Relaxed structures: Co(0001) on BaO(001) (rock salt structure)

The metal film is strained to fit the substrate, and the learned potential PET-MAD placed it. DFT then relaxed the substrate's upper half and the film's two nearest planes, with the rest of the film rigid.

The substrate's slab alone (15 Ba and 15 O atoms), relaxed in r2SCAN+rVV10:
30
Lattice="3.9016 7.8033 0 -7.8033 3.9016 0 0 0 25.4919" pbc="T T F"
Ba -1.952 1.947 5.5
Ba -5.854 5.848 5.5
Ba -1.952 5.848 5.5
Ba 1.949 5.848 5.5
Ba -1.952 9.75 5.5
O -3.928 3.886 5.595
O -0.027 3.886 5.595
O -3.928 7.787 5.595
O -0.027 7.787 5.595
O 3.875 7.787 5.595
Ba 0 0 8.231
O -1.951 1.951 8.231
Ba -3.902 3.902 8.231
Ba 0 3.902 8.231
O -5.853 5.852 8.231
O -1.951 5.852 8.231
O 1.951 5.852 8.231
Ba -3.902 7.803 8.231
Ba 0 7.803 8.231
O -1.951 9.754 8.231
O -7.78 3.908 10.861
O -3.879 3.908 10.861
O 0.023 3.908 10.861
O -3.879 7.81 10.861
O 0.023 7.81 10.861
Ba -1.954 1.951 10.954
Ba -5.855 5.853 10.954
Ba -1.954 5.853 10.954
Ba 1.948 5.853 10.954
Ba -1.954 9.755 10.954

The strained film alone (60 Co atoms), relaxed in r2SCAN+rVV10:
60
Lattice="3.9016 7.8033 0 -7.8033 3.9016 0 0 0 25.4919" pbc="T T F"
Co -1.114 0.962 13.247
Co 0.446 2.782 13.247
Co -1.895 3.303 13.247
Co -4.236 3.823 13.247
Co -6.577 4.343 13.247
Co 2.007 4.603 13.247
Co -0.334 5.123 13.247
Co -2.675 5.644 13.247
Co -5.016 6.164 13.247
Co 1.227 6.944 13.247
Co -1.114 7.464 13.247
Co -3.455 7.985 13.247
Co 0.446 9.285 13.247
Co -1.895 9.805 13.247
Co -4.236 10.326 13.247
Co 0.214 1.404 15.194
Co -2.127 1.924 15.194
Co -4.468 2.444 15.194
Co -0.567 3.745 15.194
Co -2.908 4.265 15.194
Co -5.249 4.785 15.194
Co 0.994 5.566 15.194
Co -1.347 6.086 15.194
Co -3.688 6.606 15.194
Co -6.029 7.126 15.194
Co 2.555 7.386 15.194
Co 0.214 7.906 15.194
Co -2.127 8.427 15.194
Co -4.468 8.947 15.194
Co -2.907 10.768 15.194
Co -1.118 0.958 17.26
Co 0.443 2.779 17.26
Co -1.898 3.299 17.26
Co -4.239 3.819 17.26
Co -6.58 4.34 17.26
Co 2.004 4.6 17.26
Co -0.337 5.12 17.26
Co -2.678 5.64 17.26
Co -5.019 6.16 17.26
Co 1.223 6.941 17.26
Co -1.118 7.461 17.26
Co -3.459 7.981 17.26
Co 0.443 9.282 17.26
Co -1.898 9.802 17.26
Co -4.239 10.322 17.26
Co 0.183 1.392 19.264
Co -2.158 1.912 19.264
Co -4.499 2.432 19.264
Co -0.597 3.733 19.264
Co -2.938 4.253 19.264
Co -5.279 4.773 19.264
Co 0.963 5.554 19.264
Co -1.378 6.074 19.264
Co -3.719 6.594 19.264
Co -6.06 7.114 19.264
Co 2.524 7.374 19.264
Co 0.183 7.895 19.264
Co -2.158 8.415 19.264
Co -4.499 8.935 19.264
Co -2.938 10.756 19.264
